Relaxed structures from a DFT study of Ca on Si's site paired with one Si vacancy in CaSi2 (R-3m)

They can include metastable forms and reference structures, such as a clean host or a free molecule. Learned potentials proposed many of the starting structures, and made any amorphous part.

A periodic cell (Ca51Si98), relaxed in r2SCAN:
149
Lattice="9.6727 5.5846 -10.1064 -9.6727 5.5846 -10.1064 0 11.1691 10.1064" pbc="T T T"
Ca -0.047 11.121 -17.753
Si -3.87 8.932 -15.627
Si -0.035 8.913 -15.601
Si 3.837 8.942 -15.629
Si -1.915 12.261 -15.606
Si 0.032 15.634 -15.606
Si 0.021 11.145 -14.692
Ca -0.003 8.94 -12.565
Ca 3.85 8.871 -12.568
Ca -3.867 8.932 -12.538
Ca -1.964 12.271 -12.535
Ca -0.001 15.671 -12.535
Ca 1.7 12.422 -12.322
Si 5.78 10.067 -10.556
Si -7.736 6.701 -10.532
Si -3.863 6.7 -10.507
Si 0.001 6.708 -10.526
Si 3.873 6.706 -10.514
Si 7.75 6.715 -10.505
Si -5.803 10.041 -10.498
Si -1.938 10.05 -10.515
Si 1.945 10.068 -10.53
Si -3.889 13.399 -10.508
Si 3.862 13.387 -10.53
Si -1.94 16.774 -10.508
Si 1.935 16.759 -10.515
Si 0.011 20.11 -10.498
Si -0.083 13.452 -10.411
Si -5.814 7.804 -9.685
Si -1.931 7.822 -9.7
Si 1.934 7.832 -9.717
Si 5.809 7.835 -9.71
Si -3.87 11.164 -9.689
Si -0.006 11.172 -9.707
Si 3.867 11.171 -9.683
Si 1.929 14.525 -9.708
Si -2.003 14.56 -9.653
Si 0.005 17.875 -9.689
Ca -5.57 5.45 -7.893
Ca -1.905 5.601 -7.68
Ca 1.941 5.596 -7.677
Ca 5.81 5.595 -7.666
Ca -0.002 8.94 -7.677
Ca 3.874 8.936 -7.678
Ca 7.755 8.927 -7.654
Ca -5.799 12.289 -7.659
Ca -1.938 12.298 -7.67
Ca 1.933 12.287 -7.681
Ca 5.806 12.283 -7.678
Ca -0.011 15.635 -7.67
Ca 3.864 15.637 -7.677
Ca -3.901 15.656 -7.653
Ca -1.934 18.984 -7.659
Ca -3.866 8.932 -7.649
Ca -7.719 9.001 -7.646
Ca 1.94 18.988 -7.649
Si -1.954 3.363 -5.537
Si 1.926 3.356 -5.531
Si -3.889 6.728 -5.523
Si 0.007 6.699 -5.535
Si 3.868 6.698 -5.528
Si 1.944 10.047 -5.532
Si 5.82 10.044 -5.524
Si -5.801 10.095 -5.495
Si -1.919 10.093 -5.538
Si -7.735 13.407 -5.52
Si -3.86 13.425 -5.526
Si 0.005 13.401 -5.533
Si 3.879 13.398 -5.532
Si 7.741 13.407 -5.528
Si -1.949 16.736 -5.526
Si 1.907 16.721 -5.538
Si 5.81 16.75 -5.535
Si -5.814 16.76 -5.522
Ca -6.77 6.145 -5.054
Si -1.954 5.611 -4.609
Si 1.936 5.589 -4.58
Si 5.796 5.588 -4.574
Si -7.707 8.932 -4.585
Si 0.002 8.94 -4.588
Si 3.878 8.931 -4.578
Si 7.758 8.925 -4.571
Si -3.834 8.959 -4.614
Si -5.776 12.32 -4.571
Si -1.92 12.305 -4.583
Si 1.945 12.281 -4.587
Si 5.812 12.281 -4.578
Si -3.874 15.64 -4.575
Si -0.009 15.616 -4.583
Si 3.866 15.634 -4.588
Si -1.949 18.948 -4.571
Si 1.932 18.946 -4.614
Ca -1.951 3.361 -2.454
Ca -3.822 6.751 -2.463
Ca -5.809 10.054 -2.459
Ca 0.032 13.385 -2.455
Ca 1.93 3.352 -2.431
Ca -0.006 6.692 -2.442
Ca 3.863 6.692 -2.431
Ca 1.941 10.043 -2.437
Ca 5.811 10.049 -2.428
Ca -1.935 10.057 -2.449
Ca -7.733 13.404 -2.432
Ca -3.858 13.406 -2.438
Ca 3.881 13.403 -2.437
Ca 7.744 13.414 -2.431
Ca -1.931 16.743 -2.438
Ca -5.802 16.754 -2.427
Ca 1.931 16.752 -2.449
Ca 5.809 16.764 -2.442
Si -1.866 14.481 -0.455
Si -0.005 4.452 -0.398
Si -1.935 7.814 -0.407
Si 1.928 7.812 -0.41
Si -3.873 11.166 -0.419
Si 0.007 11.157 -0.413
Si 3.869 11.17 -0.408
Si -5.798 14.516 -0.401
Si 1.949 14.521 -0.413
Si 5.807 14.53 -0.41
Si -3.786 15.589 0.302
Si 0.024 2.221 0.448
Si -1.946 5.573 0.396
Si 1.931 5.582 0.405
Si -3.88 8.931 0.389
Si -0.003 8.927 0.408
Si 3.855 8.935 0.412
Si -5.804 12.283 0.407
Si -1.929 12.268 0.4
Si 1.935 12.287 0.406
Si 5.797 12.299 0.412
Si 0.02 15.642 0.4
Si 3.876 15.644 0.408
Si 7.739 15.642 0.405
Si -7.731 15.654 0.422
Ca -0.006 6.692 2.44
Ca -1.94 10.042 2.429
Ca 1.923 10.053 2.435
Ca -3.868 13.37 2.426
Ca -0.007 13.408 2.426
Ca 3.863 13.413 2.435
Si -0.008 11.175 4.576
Si -0.006 6.707 5.533
Si -1.938 10.05 5.526
Si 1.925 10.058 5.53
Si -3.902 13.408 5.498
Si -0.016 13.413 5.522
Si 3.86 13.409 5.53
Ca -0.002 11.174 7.676

A periodic cell (Ca51Si98), relaxed in r2SCAN:
149
Lattice="9.6727 5.5846 -10.1064 -9.6727 5.5846 -10.1064 0 11.1691 10.1064" pbc="T T T"
Ca 0.01 11.162 -17.768
Si -3.879 8.94 -15.652
Si -0.007 8.922 -15.641
Si 3.864 8.938 -15.622
Si -1.927 12.243 -15.631
Si 1.924 12.268 -15.599
Si 0.039 15.646 -15.628
Si -0.005 11.147 -14.659
Ca -3.872 8.939 -12.54
Ca -0.008 8.927 -12.536
Ca 3.867 8.928 -12.532
Ca -1.94 12.282 -12.439
Ca 1.855 12.305 -12.415
Ca 0.09 15.631 -12.429
Si -7.726 6.717 -10.525
Si -3.878 6.706 -10.521
Si -0.002 6.703 -10.518
Si 3.87 6.696 -10.519
Si 7.747 6.724 -10.515
Si -5.814 10.049 -10.512
Si -1.932 10.036 -10.498
Si 1.942 10.014 -10.507
Si 5.805 10.046 -10.508
Si 3.892 13.396 -10.504
Si 1.975 16.764 -10.462
Si 0.044 20.164 -10.493
Si -0.194 13.51 -10.257
Si -1.837 16.626 -10.26
Si -3.804 13.558 -10.246
Si -3.88 11.211 -9.784
Si 0.028 11.189 -9.761
Si 1.926 14.48 -9.758
Si 0.044 17.924 -9.75
Si -5.81 7.827 -9.7
Si -1.936 7.807 -9.71
Si 1.945 7.798 -9.695
Si 5.801 7.814 -9.689
Si 3.869 11.159 -9.694
Ca -1.952 12.328 -7.807
Ca -3.833 15.631 -7.787
Ca -0.005 15.643 -7.795
Ca -1.948 18.939 -7.771
Ca -5.799 5.596 -7.655
Ca -1.933 5.576 -7.675
Ca 1.949 5.587 -7.658
Ca 5.792 5.586 -7.656
Ca -7.755 8.914 -7.671
Ca -3.855 8.926 -7.714
Ca 7.752 8.922 -7.685
Ca -0.004 8.955 -7.734
Ca 1.892 12.309 -7.709
Ca 5.808 12.282 -7.664
Ca 3.848 15.619 -7.699
Ca 1.93 18.999 -7.688
Ca 3.873 8.944 -7.646
Ca -5.779 11.972 -7.522
Si -1.973 10.078 -5.585
Si -0.022 13.416 -5.557
Si -5.795 16.746 -5.567
Si -1.942 16.74 -5.569
Si 1.926 16.744 -5.555
Si -1.926 3.334 -5.54
Si 1.954 3.355 -5.548
Si -3.87 6.681 -5.521
Si 0 6.67 -5.546
Si 5.835 10.044 -5.512
Si 1.921 10.051 -5.539
Si -7.748 13.362 -5.488
Si -3.86 13.381 -5.537
Si 3.872 13.392 -5.522
Si 7.742 13.397 -5.486
Si 5.803 16.742 -5.52
Si 3.876 6.775 -5.431
Si -5.812 9.964 -5.441
Si -0.075 8.904 -4.664
Si -1.931 5.566 -4.581
Si 1.948 5.596 -4.554
Si -3.847 8.902 -4.572
Si 7.82 8.881 -4.629
Si -1.929 12.283 -4.586
Si 1.925 12.292 -4.598
Si 5.801 12.277 -4.552
Si -3.872 15.622 -4.612
Si -0.01 15.641 -4.609
Si 3.862 15.633 -4.581
Si -1.947 18.977 -4.611
Si 1.93 18.974 -4.587
Si -5.815 5.583 -4.546
Si 5.802 5.592 -4.546
Si -7.759 8.895 -4.527
Si 3.878 9.046 -4.458
Si -5.796 12.251 -4.539
Ca 1.497 10.058 -2.583
Ca 6.32 10.049 -2.53
Ca -5.8 16.755 -2.459
Ca -1.943 16.754 -2.462
Ca -1.933 3.347 -2.443
Ca 1.942 3.358 -2.445
Ca -3.869 6.681 -2.423
Ca 0.007 6.691 -2.414
Ca -5.804 10.026 -2.388
Ca -2.014 10.055 -2.433
Ca -7.733 13.402 -2.402
Ca -3.862 13.407 -2.435
Ca 0.005 13.421 -2.437
Ca 3.873 13.489 -2.4
Ca 1.924 16.748 -2.437
Ca 5.816 16.754 -2.419
Ca 3.928 6.774 -2.294
Ca 7.741 13.357 -2.296
Ca 3.938 10.45 -0.86
Si -0.008 4.446 -0.423
Si -1.947 7.809 -0.411
Si 1.945 7.915 -0.359
Si -3.895 11.173 -0.387
Si -0.1 11.212 -0.39
Si -5.795 14.531 -0.405
Si -1.942 14.536 -0.402
Si 1.901 14.526 -0.399
Si 5.825 14.561 -0.37
Si 1.95 12.23 0.187
Si 5.848 12.286 0.189
Si 0.008 2.233 0.404
Si -1.929 5.577 0.413
Si 1.901 5.616 0.357
Si -3.864 8.93 0.41
Si -0.045 8.96 0.386
Si -5.791 12.303 0.433
Si -2.002 12.307 0.435
Si -3.871 15.65 0.418
Si 3.86 15.642 0.4
Si -7.708 15.675 0.418
Si -0.006 15.659 0.416
Si 7.755 15.682 0.408
Si 3.833 8.518 0.935
Ca 3.889 13.345 2.317
Ca 0.01 6.719 2.443
Ca 1.925 10.026 2.42
Ca -1.947 10.057 2.444
Ca 0.039 13.376 2.361
Ca -3.882 13.415 2.454
Si 0.006 11.16 4.574
Si 1.947 10.037 5.516
Si -3.869 13.396 5.529
Si 0.016 13.402 5.506
Si 3.873 13.393 5.502
Si -0.016 6.684 5.587
Si -1.929 10.045 5.551
Ca 0.011 11.184 7.664

A periodic cell (Ca51Si98), relaxed in r2SCAN:
149
Lattice="9.6727 5.5846 -10.1064 -9.6727 5.5846 -10.1064 0 11.1691 10.1064" pbc="T T T"
Ca -0.014 11.175 -17.901
Si 1.714 12.394 -15.754
Si 3.853 8.7 -15.743
Si 0.016 8.944 -15.664
Si -1.982 12.267 -15.669
Si -3.875 8.93 -15.63
Si -0.011 15.693 -15.633
Si -0.059 11.185 -14.727
Ca 0.011 8.941 -12.586
Ca -1.99 12.287 -12.564
Ca 3.865 8.591 -12.497
Ca -3.87 8.927 -12.534
Ca 1.629 12.455 -12.493
Ca -0.024 15.681 -12.539
Si 1.986 10.082 -10.625
Si 5.751 10.083 -10.617
Si 3.87 13.34 -10.618
Si 3.864 6.626 -10.451
Si -3.872 6.7 -10.485
Si 0.008 6.703 -10.537
Si 7.736 6.702 -10.507
Si -5.781 10.075 -10.506
Si -1.929 10.058 -10.537
Si -3.885 13.41 -10.518
Si -1.956 16.729 -10.507
Si 1.934 16.751 -10.507
Si -0.07 13.436 -10.449
Si -7.738 6.506 -10.264
Si 0.167 20.201 -10.267
Si -0.035 17.886 -9.761
Si -5.839 7.836 -9.738
Si -1.926 7.823 -9.724
Si 1.936 7.848 -9.748
Si 5.797 7.844 -9.749
Si -3.856 11.189 -9.705
Si 0.027 11.155 -9.748
Si 3.866 11.167 -9.681
Si -1.993 14.53 -9.66
Si 1.954 14.501 -9.749
Ca 1.934 18.974 -7.792
Ca -5.816 5.577 -7.733
Ca -1.921 5.579 -7.709
Ca 1.942 5.589 -7.668
Ca 5.812 5.572 -7.71
Ca -7.763 8.926 -7.712
Ca -3.866 8.949 -7.709
Ca -0.012 8.928 -7.678
Ca 3.873 8.931 -7.68
Ca 7.772 8.924 -7.71
Ca -5.806 12.286 -7.656
Ca -1.927 12.29 -7.668
Ca 1.933 12.291 -7.68
Ca 5.806 12.287 -7.669
Ca -0.006 15.65 -7.711
Ca 3.876 15.669 -7.71
Ca -1.899 19.008 -7.703
Ca -3.886 15.646 -7.632
Si -3.669 6.817 -5.633
Si 1.895 16.721 -5.563
Si -1.933 3.346 -5.524
Si 1.936 3.343 -5.494
Si 0.054 6.682 -5.529
Si 3.866 6.694 -5.534
Si -5.806 10.056 -5.524
Si -1.924 10.109 -5.529
Si 1.935 10.052 -5.535
Si 5.812 10.056 -5.532
Si -7.741 13.407 -5.494
Si -3.875 13.408 -5.494
Si -0.008 13.404 -5.535
Si 3.877 13.407 -5.532
Si 7.744 13.406 -5.503
Si 5.846 16.716 -5.527
Si -5.809 16.751 -5.481
Si -1.942 16.751 -5.524
Si -1.885 5.602 -4.607
Si 1.965 5.574 -4.561
Si 5.777 5.585 -4.594
Si -0.002 8.934 -4.591
Si 3.873 8.933 -4.589
Si 7.744 8.927 -4.601
Si -7.779 8.96 -4.61
Si -3.828 8.97 -4.607
Si -5.809 12.288 -4.551
Si -1.928 12.318 -4.561
Si 1.935 12.29 -4.589
Si 5.814 12.291 -4.564
Si -0.012 15.613 -4.595
Si 3.865 15.644 -4.602
Si 1.919 18.927 -4.62
Si -1.924 18.993 -4.596
Si -3.876 15.639 -4.544
Ca -5.816 5.589 -4.333
Ca -1.944 3.349 -2.452
Ca -5.809 10.043 -2.452
Ca 1.909 16.705 -2.458
Ca 0.055 6.704 -2.442
Ca 3.868 6.696 -2.44
Ca -3.571 6.872 -2.385
Ca -1.905 10.098 -2.442
Ca 1.941 10.056 -2.444
Ca 5.799 10.056 -2.442
Ca -0.005 13.404 -2.44
Ca 3.87 13.396 -2.442
Ca 5.83 16.711 -2.433
Ca -1.941 16.757 -2.428
Ca 1.937 3.269 -2.323
Ca -7.738 13.428 -2.344
Ca -3.938 13.446 -2.322
Ca 7.809 13.444 -2.325
Ca -5.822 16.742 -2.336
Si -0.025 4.494 -0.422
Si 1.947 7.831 -0.406
Si -3.859 11.133 -0.421
Si 0.017 11.174 -0.406
Si 3.866 11.167 -0.406
Si -1.903 14.528 -0.399
Si 1.933 14.502 -0.412
Si 5.771 14.513 -0.401
Si -1.866 7.857 -0.346
Si -5.972 14.617 -0.157
Si 0.032 2.255 0.325
Si -5.769 12.302 0.327
Si 7.734 15.598 0.344
Si -1.966 5.59 0.36
Si 1.931 5.594 0.393
Si -3.88 8.904 0.358
Si 3.869 8.941 0.429
Si -1.929 12.278 0.394
Si 1.94 12.283 0.429
Si 5.796 12.282 0.415
Si -3.871 15.597 0.368
Si 0.024 15.638 0.401
Si 3.849 15.582 0.446
Si 0.047 8.963 0.452
Ca -0.007 6.708 2.444
Ca -1.932 10.042 2.443
Ca -3.891 13.387 2.396
Ca 1.947 10.059 2.481
Ca -0.001 13.4 2.451
Ca 3.869 13.384 2.474
Si 0.003 11.164 4.612
Si -3.867 13.353 5.497
Si -0.013 6.731 5.555
Si -1.916 10.026 5.554
Si 1.934 10.052 5.57
Si 0 13.397 5.555
Si 3.868 13.396 5.562
Ca 0.022 11.157 7.762

A periodic cell (Ca51Si98), relaxed in r2SCAN:
149
Lattice="9.6727 5.5846 -10.1064 -9.6727 5.5846 -10.1064 0 11.1691 10.1064" pbc="T T T"
Ca 0.047 11.137 -17.892
Si 0.007 8.928 -15.665
Si -1.976 12.261 -15.661
Si 1.757 12.381 -15.724
Si -3.874 8.919 -15.622
Si -0.011 15.683 -15.63
Si -0.048 11.177 -14.735
Ca 0.013 8.933 -12.587
Ca -1.983 12.28 -12.564
Ca 3.869 8.549 -12.485
Ca -3.863 8.899 -12.514
Ca 1.658 12.449 -12.502
Ca -0.003 15.674 -12.522
Si 1.991 10.07 -10.63
Si 5.748 10.07 -10.63
Si 3.869 13.343 -10.602
Si -7.773 6.671 -10.458
Si -3.834 6.671 -10.459
Si 0.007 6.696 -10.534
Si 7.732 6.696 -10.534
Si -5.803 10.043 -10.512
Si -1.921 10.062 -10.54
Si -3.885 13.401 -10.52
Si -0.07 13.412 -10.458
Si -1.952 16.747 -10.517
Si 1.968 16.721 -10.483
Si 0.002 20.136 -10.461
Si 3.869 6.603 -10.447
Si 1.942 7.835 -9.755
Si 5.796 7.835 -9.755
Si 0.029 11.146 -9.752
Si -5.803 7.803 -9.712
Si -1.918 7.844 -9.73
Si -3.863 11.166 -9.708
Si 3.869 11.159 -9.686
Si -1.981 14.53 -9.668
Si 1.928 14.476 -9.748
Si -0.003 17.856 -9.741
Ca -1.981 5.553 -7.786
Ca 3.869 15.73 -7.796
Ca 1.94 18.952 -7.785
Ca -5.803 5.548 -7.703
Ca 1.941 5.58 -7.682
Ca 5.798 5.58 -7.682
Ca -7.756 8.942 -7.689
Ca -3.85 8.942 -7.689
Ca -0.005 8.922 -7.683
Ca 3.869 8.925 -7.684
Ca 7.744 8.922 -7.683
Ca -5.803 12.278 -7.657
Ca -1.926 12.28 -7.67
Ca 1.935 12.282 -7.684
Ca 5.803 12.283 -7.684
Ca -0.002 15.621 -7.689
Ca -1.929 18.976 -7.684
Ca -3.884 15.63 -7.633
Si 3.869 19.796 -5.699
Si -1.941 3.344 -5.559
Si 0.043 6.676 -5.554
Si -3.691 6.798 -5.618
Si 3.869 13.411 -5.559
Si 1.894 16.713 -5.559
Si 5.845 16.713 -5.559
Si 1.94 3.334 -5.515
Si 3.869 6.688 -5.536
Si 1.932 10.046 -5.535
Si 5.807 10.046 -5.535
Si -5.803 10.053 -5.517
Si -1.922 10.099 -5.523
Si -7.739 13.396 -5.503
Si -3.868 13.396 -5.503
Si -0.009 13.391 -5.525
Si 7.748 13.391 -5.525
Si -5.803 16.739 -5.487
Si -1.943 16.736 -5.514
Si -1.886 5.593 -4.629
Si 1.958 5.574 -4.586
Si 5.78 5.574 -4.586
Si -0.004 8.924 -4.594
Si 3.869 8.925 -4.589
Si 7.743 8.924 -4.594
Si -7.777 8.96 -4.604
Si -3.83 8.96 -4.604
Si -5.803 12.292 -4.554
Si -1.928 12.305 -4.554
Si 1.937 12.286 -4.59
Si 5.802 12.286 -4.59
Si -0.014 15.602 -4.586
Si 3.869 15.641 -4.625
Si 1.925 18.927 -4.628
Si -1.925 18.978 -4.587
Si -3.882 15.62 -4.544
Ca -5.803 5.468 -4.331
Ca -1.947 3.349 -2.481
Ca 0.049 6.695 -2.457
Ca 3.869 13.389 -2.457
Ca 1.907 16.694 -2.46
Ca 5.831 16.694 -2.46
Ca 1.929 3.314 -2.408
Ca 3.869 6.682 -2.445
Ca -3.591 6.865 -2.396
Ca 1.937 10.048 -2.448
Ca 5.802 10.048 -2.448
Ca -5.803 10.076 -2.434
Ca -1.931 10.09 -2.416
Ca -0.022 13.411 -2.411
Ca 7.761 13.411 -2.411
Ca -1.969 16.725 -2.408
Ca -7.721 13.408 -2.323
Ca -3.886 13.408 -2.323
Ca -5.803 16.722 -2.308
Si -0.013 4.477 -0.433
Si -1.864 7.828 -0.351
Si 1.951 7.816 -0.413
Si -3.902 11.137 -0.376
Si 0.018 11.162 -0.411
Si 3.869 11.155 -0.415
Si 1.951 14.494 -0.409
Si 5.788 14.494 -0.409
Si -1.936 14.551 -0.355
Si -5.803 12.474 0.114
Si -7.568 15.532 0.173
Si -4.039 15.531 0.172
Si -0.016 2.26 0.376
Si -1.964 5.561 0.354
Si 1.929 5.582 0.398
Si -3.862 8.892 0.358
Si 0.048 8.945 0.439
Si 3.869 8.931 0.422
Si -1.931 12.271 0.365
Si 1.944 12.271 0.419
Si 5.795 12.271 0.419
Si 0.036 15.623 0.393
Si 7.703 15.623 0.393
Si 3.869 15.565 0.454
Ca -3.874 13.367 2.321
Ca -0.008 6.696 2.437
Ca -1.932 10.037 2.417
Ca -0.005 13.391 2.422
Ca 1.95 10.045 2.473
Ca 3.869 13.37 2.474
Si 0.009 11.152 4.592
Si -1.92 10.017 5.52
Si -3.859 13.343 5.478
Si -0.009 13.393 5.52
Si -0.006 6.721 5.553
Si 1.948 10.035 5.563
Si 3.869 13.38 5.565
Ca 0.035 11.141 7.698

A periodic cell (Ca51Si98), relaxed in r2SCAN:
149
Lattice="9.6727 5.5846 -10.1064 -9.6727 5.5846 -10.1064 0 11.1691 10.1064" pbc="T T T"
Ca -0.005 11.175 -17.791
Si -3.884 8.944 -15.659
Si -0.016 8.922 -15.676
Si 1.959 12.271 -15.677
Si 3.89 8.899 -15.65
Si -1.932 12.296 -15.614
Si -0.007 15.63 -15.614
Si 0.013 11.153 -14.709
Ca 2.203 12.131 -12.705
Ca -3.892 8.934 -12.549
Ca 3.87 8.91 -12.524
Ca -0.024 8.957 -12.54
Ca -1.974 12.278 -12.514
Ca -0.013 15.675 -12.514
Si 0.34 13.207 -11.072
Si -7.757 6.713 -10.544
Si -3.876 6.697 -10.52
Si -0.007 6.725 -10.508
Si 3.864 6.719 -10.497
Si 7.733 6.744 -10.519
Si -5.867 9.995 -10.529
Si -1.968 10.037 -10.492
Si 1.88 10.059 -10.458
Si 5.768 10.073 -10.512
Si 3.836 13.446 -10.458
Si 1.931 16.79 -10.492
Si 0.018 20.188 -10.529
Si -3.881 13.364 -10.265
Si -1.907 16.783 -10.265
Si -5.833 7.787 -9.719
Si -1.94 7.815 -9.693
Si 1.936 7.82 -9.677
Si 5.794 7.844 -9.687
Si -3.945 11.086 -9.733
Si 3.833 11.19 -9.684
Si -0.066 11.275 -9.742
Si 1.81 14.524 -9.742
Si 0.034 17.978 -9.733
Ca -1.351 14.182 -9.263
Ca -5.821 12.381 -7.798
Ca -3.979 15.7 -7.794
Ca -2.025 18.954 -7.798
Ca -5.781 5.571 -7.705
Ca -1.919 5.581 -7.681
Ca 1.939 5.59 -7.671
Ca 5.79 5.602 -7.669
Ca -7.746 8.936 -7.685
Ca -3.919 8.866 -7.692
Ca 0.006 8.939 -7.67
Ca 1.897 12.307 -7.678
Ca 3.869 15.63 -7.67
Ca 1.97 19.065 -7.692
Ca 7.727 8.942 -7.641
Ca 3.86 8.953 -7.639
Ca 5.783 12.285 -7.639
Ca -2.172 11.899 -7.51
Ca 0.217 16.035 -7.511
Si -1.925 3.345 -5.558
Si 1.938 3.351 -5.559
Si -5.8 10.073 -5.57
Si -7.753 13.411 -5.553
Si -0.094 13.457 -5.593
Si -5.81 16.757 -5.572
Si -3.828 6.702 -5.543
Si 0.017 6.704 -5.511
Si 3.868 6.729 -5.491
Si 1.924 10.068 -5.501
Si 5.795 10.057 -5.482
Si -3.875 13.416 -5.544
Si 3.85 13.404 -5.501
Si 7.713 13.39 -5.491
Si 5.81 16.737 -5.511
Si -1.949 16.752 -5.545
Si -1.93 9.971 -5.432
Si 2.007 16.79 -5.432
Si -5.732 5.543 -4.658
Si -1.914 5.577 -4.581
Si 1.948 5.581 -4.569
Si 5.796 5.589 -4.571
Si -7.718 8.932 -4.603
Si -3.908 8.919 -4.555
Si -5.818 12.297 -4.612
Si -1.955 12.275 -4.557
Si 1.879 12.318 -4.602
Si -3.88 15.643 -4.606
Si -0.001 15.66 -4.557
Si -1.951 18.994 -4.612
Si 1.929 19.029 -4.555
Si 0.034 8.918 -4.517
Si 7.721 8.945 -4.532
Si 3.864 8.969 -4.523
Si 5.772 12.273 -4.523
Si 3.9 15.616 -4.517
Ca 1.908 3.347 -2.466
Ca -5.813 16.759 -2.457
Ca -1.952 3.361 -2.448
Ca -3.847 6.713 -2.418
Ca 0.017 6.698 -2.394
Ca -5.834 10.062 -2.434
Ca -1.922 10.058 -2.367
Ca -7.748 13.423 -2.443
Ca -3.88 13.407 -2.435
Ca 0.025 13.388 -2.407
Ca 1.936 16.739 -2.367
Ca 5.815 16.741 -2.394
Ca -1.944 16.761 -2.436
Ca 3.885 6.757 -2.329
Ca 1.945 10.066 -2.312
Ca 3.862 13.387 -2.312
Ca 7.697 13.361 -2.328
Ca 5.809 10.049 -2.204
Si -0.039 4.45 -0.412
Si -1.952 7.813 -0.391
Si -3.893 11.164 -0.402
Si -0.004 11.21 -0.354
Si -5.803 14.528 -0.413
Si -1.934 14.519 -0.407
Si 1.897 14.503 -0.354
Si 1.919 7.796 -0.342
Si 5.816 14.544 -0.342
Si 2.109 12.185 0.144
Si 3.826 9.079 0.159
Si 5.657 12.251 0.159
Si -0.01 2.24 0.415
Si -1.961 5.58 0.419
Si 1.88 5.553 0.398
Si -3.87 8.933 0.43
Si -0.025 8.938 0.388
Si -5.804 12.293 0.413
Si -1.969 12.277 0.402
Si -3.864 15.634 0.401
Si -7.726 15.678 0.387
Si -0.009 15.671 0.402
Si 3.854 15.657 0.388
Si 7.738 15.7 0.398
Ca 1.936 10.059 2.331
Ca 0.071 13.362 2.312
Ca 3.864 13.398 2.331
Ca -0.022 6.705 2.437
Ca -1.938 10.046 2.436
Ca -3.858 13.391 2.425
Si 0.001 11.166 4.548
Si -0.008 6.705 5.535
Si -1.925 10.042 5.538
Si 1.934 10.059 5.493
Si -3.853 13.389 5.526
Si 0.001 13.402 5.486
Si 3.863 13.4 5.493
Ca -0.01 11.194 7.641
